Relaxed structures from a DFT study of an adlayer of CHC on Co/Si-terminated CoSi2(110)

They can include metastable forms and reference structures, such as a clean host or a free molecule. Learned potentials proposed many of the starting structures, and made any amorphous part.

A slab (32 C, 30 Co, 16 H and 60 Si atoms), relaxed in rev-vdW-DF2 with the first 54 atoms held:
138
Lattice="11.3475 0 0 -3.7825 10.6985 0 0 0 25" pbc="T T F"
Co 0 0 6
Si 6.935 0.446 6
Si 9.456 1.337 6
Co 5.043 1.783 6
Si 0.63 2.229 6
Si 3.152 3.12 6
Co -1.261 3.566 6
Si 5.674 4.012 6
Si 8.195 4.904 6
Co 3.783 5.349 6
Si -0.63 5.795 6
Si 1.891 6.687 6
Co -2.522 7.132 6
Si 4.413 7.578 6
Si 6.935 8.47 6
Co 2.522 8.915 6
Si -1.891 9.361 6
Si 0.63 10.253 6
Si 1.261 0.446 7.891
Co 8.195 0.892 7.891
Si 3.783 1.337 7.891
Si 6.304 2.229 7.891
Co 1.891 2.675 7.891
Si 8.826 3.12 7.891
Si 0 4.012 7.891
Co 6.935 4.458 7.891
Si 2.522 4.904 7.891
Si 5.043 5.795 7.891
Co 0.63 6.241 7.891
Si 7.565 6.687 7.891
Si -1.261 7.578 7.891
Co 5.674 8.024 7.891
Si 1.261 8.47 7.891
Si 3.782 9.361 7.891
Co -0.63 9.807 7.891
Si 6.304 10.253 7.891
Co 0 0 9.783
Si 6.935 0.446 9.783
Si 9.456 1.337 9.783
Co 5.043 1.783 9.783
Si 0.63 2.229 9.783
Si 3.152 3.12 9.783
Co -1.261 3.566 9.783
Si 5.674 4.012 9.783
Si 8.195 4.904 9.783
Co 3.783 5.349 9.783
Si -0.63 5.795 9.783
Si 1.891 6.687 9.783
Co -2.522 7.132 9.783
Si 4.413 7.578 9.783
Si 6.935 8.47 9.783
Co 2.522 8.915 9.783
Si -1.891 9.361 9.783
Si 0.63 10.253 9.783
Si 0.086 4.023 11.444
Si 3.843 9.42 11.479
Si 3.807 1.284 11.552
Si 8.752 3.253 11.568
Si 7.549 6.649 11.585
Co 8.246 0.925 11.688
Si 6.307 2.157 11.684
Co 6.815 4.428 11.682
Co 0.619 6.241 11.679
Si -1.272 7.497 11.726
Co 5.701 8.004 11.689
Si 1.274 8.552 11.677
Co -0.673 9.755 11.681
Si 6.374 10.188 11.704
Si 1.23 0.469 11.778
Co 1.96 2.664 11.836
Si 2.612 4.864 11.824
Si 4.981 5.808 11.785
Co -1.195 4.185 13.324
C 1.612 5.717 13.318
Si 4.253 7.843 13.327
C 9.282 0.307 13.351
C 5.837 4.909 13.426
Co 2.64 9.388 13.445
C -1.642 10.244 13.367
Co 5.122 1.265 13.539
Si 9.266 2.134 13.591
Si 0.576 2.867 13.588
Co 8.72 6.728 13.561
Si 6.89 8.244 13.616
Co 7.514 10.601 13.61
Si 3.116 2.371 13.816
Co 3.784 5.679 13.772
C 3.079 0.376 14.23
C 0.742 4.816 14.175
C 6.933 5.587 14.203
Si 1.874 7.38 14.159
C 4.548 10.247 14.181
Si 5.257 3.411 14.386
C -1.036 7.366 14.444
Si -2.337 8.86 14.407
C 6.637 2.026 14.517
C 0.198 1.588 14.821
Si 0.722 9.888 14.796
C 7.932 2.629 14.867
Si 8.275 4.505 14.903
C 0.197 8.04 14.893
Si 6.848 0.236 15.046
Si -0.811 5.605 15.021
H 5.029 9.644 14.958
H 1.228 4.486 15.118
H 6.53 6.13 15.068
H 2.658 0.564 15.241
C 6.158 8.097 15.332
C -0.18 0.586 15.502
C 2.627 2.844 15.55
C 2.91 6.626 15.495
H 8.35 2.233 15.818
C 3.862 5.906 15.875
H 0.336 7.816 15.972
C 5.42 3.481 16.223
C -2.317 9.084 16.227
H 10.87 0.135 16.441
C 5.842 8.055 16.514
H 4.538 5.449 16.581
C 0.751 10.341 16.593
C 2.372 3.062 16.722
C 8.231 5.042 16.671
C 7.393 0.165 16.797
C -0.279 5.582 16.776
C 5.668 3.341 17.407
C -2.259 9.113 17.442
H 5.521 8.026 17.535
H 2.14 3.273 17.746
C 8.143 5.531 17.782
C 0.286 5.685 17.849
C 0.685 10.693 17.757
C 7.969 0.193 17.87
H 5.917 3.217 18.441
H -2.175 9.15 18.509
H 8.444 0.217 18.829
H 4.441 0.317 18.777
H 0.758 5.777 18.806
H 8.102 5.964 18.761

A slab (32 C, 30 Co, 16 H and 60 Si atoms), relaxed in rev-vdW-DF2 with the first 54 atoms held:
138
Lattice="11.3475 0 0 -3.7825 10.6985 0 0 0 25" pbc="T T F"
Co 0 0 6
Si 6.935 0.446 6
Si 9.456 1.337 6
Co 5.043 1.783 6
Si 0.63 2.229 6
Si 3.152 3.12 6
Co -1.261 3.566 6
Si 5.674 4.012 6
Si 8.195 4.904 6
Co 3.783 5.349 6
Si -0.63 5.795 6
Si 1.891 6.687 6
Co -2.522 7.132 6
Si 4.413 7.578 6
Si 6.935 8.47 6
Co 2.522 8.915 6
Si -1.891 9.361 6
Si 0.63 10.253 6
Si 1.261 0.446 7.891
Co 8.195 0.892 7.891
Si 3.783 1.337 7.891
Si 6.304 2.229 7.891
Co 1.891 2.675 7.891
Si 8.826 3.12 7.891
Si 0 4.012 7.891
Co 6.935 4.458 7.891
Si 2.522 4.904 7.891
Si 5.043 5.795 7.891
Co 0.63 6.241 7.891
Si 7.565 6.687 7.891
Si -1.261 7.578 7.891
Co 5.674 8.024 7.891
Si 1.261 8.47 7.891
Si 3.782 9.361 7.891
Co -0.63 9.807 7.891
Si 6.304 10.253 7.891
Co 0 0 9.783
Si 6.935 0.446 9.783
Si 9.456 1.337 9.783
Co 5.043 1.783 9.783
Si 0.63 2.229 9.783
Si 3.152 3.12 9.783
Co -1.261 3.566 9.783
Si 5.674 4.012 9.783
Si 8.195 4.904 9.783
Co 3.783 5.349 9.783
Si -0.63 5.795 9.783
Si 1.891 6.687 9.783
Co -2.522 7.132 9.783
Si 4.413 7.578 9.783
Si 6.935 8.47 9.783
Co 2.522 8.915 9.783
Si -1.891 9.361 9.783
Si 0.63 10.253 9.783
Si 8.787 3.126 11.538
Si 7.598 6.687 11.536
Si 6.231 10.268 11.494
Si 1.269 0.407 11.569
Si 3.773 1.316 11.586
Si 0.042 4.028 11.578
Co 6.886 4.496 11.626
Co 0.638 6.184 11.65
Si 1.202 8.394 11.58
Si 6.286 2.258 11.689
Si 2.541 4.782 11.666
Si 5.032 5.872 11.726
Si -1.266 7.471 11.713
Si 3.735 9.366 11.744
Co -0.75 9.738 11.73
Co 5.735 8.096 11.825
Co 8.227 0.957 11.893
Co 1.821 2.543 12.018
C 0.01 3.169 13.234
Co 7.746 9.979 13.244
Si 0.689 10.1 13.341
C 5.988 5.007 13.447
Co 5.013 1.528 13.535
C 7.034 1.705 13.503
Si 8.055 4.465 13.519
Co 9.003 6.567 13.507
C 4.385 8.629 13.491
Co 3.829 5.196 13.565
Si 1.799 6.329 13.557
Si 7.045 7.713 13.643
Si 0.579 1.406 13.732
Co 2.299 8.623 13.679
C -1.407 10.076 13.674
Si 9.577 0.291 13.783
Co 9.565 2.478 13.752
Si 3.009 2.342 13.927
C 7.653 2.796 14.288
C 6.821 5.981 14.311
C 3.207 0.445 14.419
Si 3.95 7.139 14.438
C 4.535 9.799 14.439
Si 6.701 0.113 14.488
Si 5.269 3.578 14.453
C -0.361 3.738 14.492
Si -1.348 8.373 14.58
C 0.564 8.625 14.719
C 3.226 4.292 14.939
Si -1.074 5.395 14.879
C 7.272 9.133 14.93
C 0.945 5.972 15.246
C 9.425 1.601 15.417
H 7.499 2.747 15.371
H 0.06 3.309 15.412
H 6.73 5.87 15.403
H 3.272 0.332 15.508
C 1.597 8.596 15.507
H 4.743 9.492 15.475
C 0.848 1.261 15.555
C 2.709 3.297 15.587
C 7.068 8.883 16.126
C 6.186 0.387 16.233
C 5.597 3.836 16.253
C 4.18 7.252 16.252
C -1.467 8.533 16.438
H 2.321 2.993 16.549
C 0.878 5.863 16.477
H 1.921 8.401 16.523
C 9.188 1.222 16.564
C -1.806 5.108 16.551
C 0.979 0.933 16.721
H 6.905 8.626 17.153
C 5.709 0.56 17.343
C 5.776 3.947 17.452
H 0.734 5.758 17.534
C 4.264 7.183 17.467
H 9.006 0.878 17.562
C 8.974 4.896 17.607
H 1.084 0.628 17.741
C -1.338 8.539 17.652
H 5.288 0.741 18.311
H 5.925 4.037 18.508
H 8.479 4.702 18.535
H 4.364 7.117 18.532
H -1.262 8.541 18.72

A slab (32 C, 30 Co, 16 H and 60 Si atoms), relaxed in rev-vdW-DF2 with the first 54 atoms held:
138
Lattice="11.3475 0 0 -3.7825 10.6985 0 0 0 25" pbc="T T F"
Co 0 0 6
Si 6.935 0.446 6
Si 9.456 1.337 6
Co 5.043 1.783 6
Si 0.63 2.229 6
Si 3.152 3.12 6
Co -1.261 3.566 6
Si 5.674 4.012 6
Si 8.195 4.904 6
Co 3.783 5.349 6
Si -0.63 5.795 6
Si 1.891 6.687 6
Co -2.522 7.132 6
Si 4.413 7.578 6
Si 6.935 8.47 6
Co 2.522 8.915 6
Si -1.891 9.361 6
Si 0.63 10.253 6
Si 1.261 0.446 7.891
Co 8.195 0.892 7.891
Si 3.783 1.337 7.891
Si 6.304 2.229 7.891
Co 1.891 2.675 7.891
Si 8.826 3.12 7.891
Si 0 4.012 7.891
Co 6.935 4.458 7.891
Si 2.522 4.904 7.891
Si 5.043 5.795 7.891
Co 0.63 6.241 7.891
Si 7.565 6.687 7.891
Si -1.261 7.578 7.891
Co 5.674 8.024 7.891
Si 1.261 8.47 7.891
Si 3.782 9.361 7.891
Co -0.63 9.807 7.891
Si 6.304 10.253 7.891
Co 0 0 9.783
Si 6.935 0.446 9.783
Si 9.456 1.337 9.783
Co 5.043 1.783 9.783
Si 0.63 2.229 9.783
Si 3.152 3.12 9.783
Co -1.261 3.566 9.783
Si 5.674 4.012 9.783
Si 8.195 4.904 9.783
Co 3.783 5.349 9.783
Si -0.63 5.795 9.783
Si 1.891 6.687 9.783
Co -2.522 7.132 9.783
Si 4.413 7.578 9.783
Si 6.935 8.47 9.783
Co 2.522 8.915 9.783
Si -1.891 9.361 9.783
Si 0.63 10.253 9.783
Si 1.159 8.445 11.449
Si 1.241 0.439 11.603
Si 3.808 1.221 11.55
Si 8.699 3.116 11.563
Si 5.019 5.88 11.568
Si 7.595 6.669 11.563
Co 5.665 8.048 11.643
Si 6.367 10.256 11.609
Si 6.263 2.21 11.717
Co 1.949 2.6 11.681
Si 0.036 3.974 11.69
Si 2.645 4.808 11.745
Si -1.209 7.49 11.721
Si 3.806 9.365 11.657
Co 6.761 4.513 11.815
Co 0.742 6.192 11.816
Co -0.742 9.763 11.751
Co 8.247 0.911 11.873
Co 2.449 8.391 13.328
C 6.85 1.34 13.45
Si 3.291 2.855 13.392
C -0.382 3.216 13.405
Si 8.323 4.809 13.441
Si 7.023 8.179 13.384
C 4.512 8.454 13.368
Co 4.898 1.332 13.487
Co 4.589 4.757 13.48
Si 0.661 9.698 13.498
Co -3.504 10.295 13.523
C -0.264 6.88 13.649
Co -2.375 6.965 13.592
Si 0.859 1.853 13.726
C -1.253 10.21 13.725
Si 9.548 0.383 13.822
Co 9.033 2.709 13.848
Si 1.737 6.314 13.79
C 6.525 5.307 13.868
Si 4.118 6.822 14.193
C 0.636 7.963 14.304
Si 2.962 10.368 14.341
C 3.427 0.456 14.372
C 7.053 6.631 14.39
C 4.686 9.615 14.367
C 7.09 2.351 14.521
C -0.811 3.872 14.595
Si -1.085 5.673 14.845
Si -2.037 8.864 14.83
Si 6.219 3.887 14.995
C 4.194 3.752 15.069
C 1.61 5.388 15.341
C 7.561 9.689 15.327
C 9.377 1.565 15.392
H 0.64 7.981 15.404
H 4.957 9.27 15.375
H 3.36 0.572 15.462
C 1.271 1.889 15.526
H 7.204 1.876 15.507
H -0.509 3.419 15.547
H 7.086 6.67 15.488
C 4.309 7.036 16.011
C 2.434 10.575 16.1
C 4.071 3.258 16.214
C 7.138 9.35 16.442
C 1.626 4.993 16.493
C -1.25 9.098 16.492
C 9.465 1.26 16.583
C -1.267 5.908 16.643
C 1.423 1.762 16.731
C 6.687 4.226 16.737
H 4.041 2.753 17.159
C 4.425 7.089 17.223
C 2.163 10.691 17.283
H 6.815 8.996 17.401
H 1.578 4.626 17.497
H 9.567 1.011 17.619
C -0.758 9.253 17.595
H 1.525 1.598 17.785
C -1.45 5.993 17.843
C 7.02 4.373 17.897
H 5.722 0.103 18.324
H 4.513 7.126 18.29
H -0.31 9.342 18.563
H 7.325 4.513 18.914
H -1.604 6.114 18.895

A slab (30 Co and 60 Si atoms), relaxed in rev-vdW-DF2 with the first 54 atoms held:
90
Lattice="11.3475 0 0 -3.7825 10.6985 0 0 0 25" pbc="T T F"
Co 0 0 6
Si 6.935 0.446 6
Si 9.456 1.337 6
Co 5.043 1.783 6
Si 0.63 2.229 6
Si 3.152 3.12 6
Co -1.261 3.566 6
Si 5.674 4.012 6
Si 8.195 4.904 6
Co 3.783 5.349 6
Si -0.63 5.795 6
Si 1.891 6.687 6
Co -2.522 7.132 6
Si 4.413 7.578 6
Si 6.935 8.47 6
Co 2.522 8.915 6
Si -1.891 9.361 6
Si 0.63 10.253 6
Si 1.261 0.446 7.891
Co 8.195 0.892 7.891
Si 3.783 1.337 7.891
Si 6.304 2.229 7.891
Co 1.891 2.675 7.891
Si 8.826 3.12 7.891
Si 0 4.012 7.891
Co 6.935 4.458 7.891
Si 2.522 4.904 7.891
Si 5.043 5.795 7.891
Co 0.63 6.241 7.891
Si 7.565 6.687 7.891
Si -1.261 7.578 7.891
Co 5.674 8.024 7.891
Si 1.261 8.47 7.891
Si 3.782 9.361 7.891
Co -0.63 9.807 7.891
Si 6.304 10.253 7.891
Co 0 0 9.783
Si 6.935 0.446 9.783
Si 9.456 1.337 9.783
Co 5.043 1.783 9.783
Si 0.63 2.229 9.783
Si 3.152 3.12 9.783
Co -1.261 3.566 9.783
Si 5.674 4.012 9.783
Si 8.195 4.904 9.783
Co 3.783 5.349 9.783
Si -0.63 5.795 9.783
Si 1.891 6.687 9.783
Co -2.522 7.132 9.783
Si 4.413 7.578 9.783
Si 6.935 8.47 9.783
Co 2.522 8.915 9.783
Si -1.891 9.361 9.783
Si 0.63 10.253 9.783
Co 8.195 0.891 11.614
Co 6.934 4.457 11.614
Co 5.675 8.023 11.614
Si 1.248 0.442 11.691
Si 3.796 1.341 11.691
Si 6.303 2.229 11.694
Co 1.891 2.675 11.68
Si 8.827 3.121 11.695
Si -0.014 4.009 11.693
Si 2.535 4.909 11.693
Si 5.041 5.795 11.695
Co 0.63 6.241 11.674
Si 7.567 6.686 11.695
Si -1.274 7.572 11.693
Si 1.276 8.472 11.693
Si 3.781 9.36 11.695
Co -0.63 9.806 11.68
Si 6.306 10.252 11.694
Si 0.568 2.209 13.5
Si 3.214 3.14 13.501
Si -0.682 5.779 13.506
Si 1.943 6.702 13.506
Si -1.954 9.34 13.5
Si 0.694 10.272 13.5
Si 6.993 0.466 13.56
Si 9.399 1.317 13.559
Co 5.064 1.79 13.564
Co 10.066 3.562 13.565
Si 5.731 4.035 13.561
Si 8.135 4.88 13.559
Co 3.801 5.358 13.566
Co 8.807 7.123 13.566
Si 4.473 7.6 13.56
Si 6.877 8.446 13.561
Co 2.543 8.919 13.566
Co 7.545 10.691 13.563
